Relaxed surfaces of HfO2 (Pbca)

Miller indices refer to the conventional cell with roughly a = 20.2 Å, b = 5.2 Å, c = 5.3 Å. A slab's termination, or an adsorbate's site, needn't be the most stable one. Unless it was free, the lattice is the bulk crystal's, which may come from another functional.

A (411) slab (64 Hf and 128 O atoms), relaxed in r2SCAN:
192
Lattice="7.4008 0 0 -0.345 25.0681 0 0 0 27.0015" pbc="T T F"
O 7.1 4.466 7.541
O -0.03 24.293 7.604
O 2.144 1.556 7.727
O 5.794 1.771 7.934
O 4.033 10.358 8.022
O 4.777 23.011 8.016
O 4.471 17.688 8.076
O 6.294 20.055 8.165
Hf 0.383 2.801 8.286
O 6.5 7.432 8.251
O 2.753 7.685 8.384
O 2.633 20.214 8.412
Hf 3.827 2.501 8.549
O 2.201 3.907 8.501
O 1.888 16.376 8.51
Hf 5.672 24.787 8.502
O 4.614 4.47 8.66
O 3.422 13.388 8.674
Hf 1.505 24.822 8.74
Hf 4.731 8.688 8.804
Hf 4.612 21.233 8.822
O 7.164 13.595 8.88
Hf 0.753 8.423 9.043
O 6.529 9.818 8.975
Hf 2.777 18.15 8.983
O 3.978 0.333 9.115
Hf 6.391 5.5 9.079
Hf 2.965 5.711 9.115
O 1.532 10.393 9.12
Hf 0.653 20.869 9.11
Hf 6.006 18.194 9.218
Hf 1.734 14.589 9.337
O 1.495 22.773 9.336
O 0.341 0.875 9.526
Hf 3.335 11.404 9.525
Hf -0.101 11.617 9.601
Hf 5.141 14.268 9.623
O 0.683 18.797 9.587
O 1.002 6.277 9.655
O 5.965 16.16 9.821
O 4.655 6.723 9.902
O 7.12 3.635 9.975
O 6.324 21.688 10.023
O 5.277 12.191 10.135
O 4.515 19.258 10.075
O 3.568 2.433 10.524
O 4.029 9.552 10.458
O 1.597 12.584 10.459
O 3.415 15.073 10.517
O 3.825 21.998 10.544
O 5.616 24.4 10.589
O 1.87 24.8 10.935
O 0.454 8.361 11.007
O 0.903 15.389 11.031
O 2.888 5.177 11.139
O 2.66 17.808 11.052
O 1.275 20.822 11.061
Hf 4.247 0.534 11.259
O 6.516 5.636 11.402
O 6.43 18.142 11.441
Hf 2.102 22.709 11.381
Hf 0.238 0.383 11.576
O 7.15 11.113 11.595
O 5.755 14.21 11.565
O 5.956 1.639 11.656
Hf 5.518 22.494 11.694
Hf 1.142 6.441 11.769
Hf 0.971 18.94 11.834
O 3.499 11.517 11.947
Hf 6.595 16.072 11.905
O 1.067 2.228 11.953
Hf 6.774 3.516 11.977
Hf 4.596 6.284 12.017
O 2.865 7.543 12.077
Hf 4.391 18.786 12.106
O 0.109 23.3 12.1
Hf 2.774 3.309 12.244
Hf 2.593 15.884 12.202
Hf 5.45 12.301 12.349
O 5.368 8.141 12.397
O 3.83 23.735 12.381
Hf 3.671 9.404 12.486
Hf 1.523 12.146 12.536
O 5.197 20.635 12.462
O 4.824 4.125 12.617
O 4.536 16.683 12.584
Hf 7.076 9.234 12.741
O 1.067 4.587 12.842
O 3.494 1.464 12.938
O 2.291 14.007 12.915
O 0.913 17.046 12.969
O 2.682 19.413 13.006
O 1.663 10.024 13.08
O 0.382 7.384 13.4
O 5.382 10.444 13.45
O 7.184 12.797 13.488
O 0.217 19.87 13.513
O 7.364 0.214 13.602
O 2.019 22.222 13.551
O 5.737 22.642 13.921
O 4.719 13.253 13.996
O 6.488 15.62 14.033
O 4.252 6.134 14.064
O 5.11 18.659 14.087
O 6.679 3.011 14.16
Hf 0.325 23.432 14.26
O 2.922 3.473 14.385
O 2.865 15.983 14.417
O 2.204 12.031 14.539
Hf 5.878 20.52 14.465
Hf 3.73 23.262 14.515
O 3.571 8.932 14.62
O 2.033 24.525 14.605
Hf 1.951 20.365 14.652
Hf 4.971 4.289 14.757
Hf 4.808 16.782 14.8
O 4.881 0.055 14.924
O -0.109 9.366 14.902
Hf 3.01 13.88 14.896
Hf 3.15 1.314 14.984
Hf 0.972 4.082 15.024
O 6.679 5.37 15.049
Hf 0.806 16.594 15.096
O 3.901 21.149 15.054
Hf 6.604 1.157 15.232
Hf 6.43 13.726 15.167
O 1.79 5.959 15.346
Hf 1.883 10.172 15.308
Hf 0.107 7.215 15.426
O 1.645 18.456 15.436
O 0.251 21.553 15.406
O 1.23 1.962 15.599
Hf 5.299 9.957 15.621
O 0.971 14.524 15.56
Hf 3.498 7.064 15.742
O 4.858 2.421 15.862
O 6.126 11.844 15.941
O 4.741 14.859 15.95
O 6.498 17.278 15.97
O 6.947 24.305 15.994
O 5.53 7.866 16.067
O 1.785 8.266 16.413
O 4.178 5.165 16.477
O 3.576 10.668 16.457
O 3.986 17.593 16.484
O 5.804 20.082 16.542
O 3.372 23.114 16.544
O 2.886 13.408 16.927
O 2.124 20.475 16.866
O 0.626 3.963 17.026
O 1.077 10.978 16.978
O 3.091 0.875 17.1
O 1.435 16.506 17.181
O 6.744 1.321 17.346
O 6.718 13.87 17.414
Hf 2.26 18.398 17.378
Hf 0.101 21.049 17.401
O 0.004 6.723 17.475
Hf 4.065 21.262 17.476
O 5.906 9.893 17.665
Hf 5.667 18.077 17.665
Hf 1.394 14.472 17.783
Hf 4.781 1.887 17.886
Hf 1.355 2.098 17.923
O 3.768 7.265 17.886
Hf 6.747 11.797 17.892
O 5.869 22.274 17.881
Hf 4.624 14.516 18.019
O 0.872 22.848 18.027
Hf 6.647 24.243 17.958
O 0.237 19.071 18.121
Hf 2.789 11.433 18.179
Hf 2.67 23.978 18.198
O 3.132 3.128 18.342
Hf 5.896 7.845 18.262
O 3.978 19.278 18.328
O 5.545 3.691 18.501
Hf 3.918 5.097 18.453
Hf 1.729 7.879 18.5
O 5.513 16.29 18.492
O 4.768 12.452 18.59
O 4.648 24.982 18.617
Hf -0.038 4.797 18.715
O 1.246 0.166 18.751
O 1.107 12.611 18.836
O 2.93 14.979 18.926
O 2.624 9.656 18.985
O 3.367 22.308 18.979
O 1.952 5.827 19.068
O 5.602 6.042 19.274
O 0.03 8.374 19.398
O 0.646 3.132 19.46
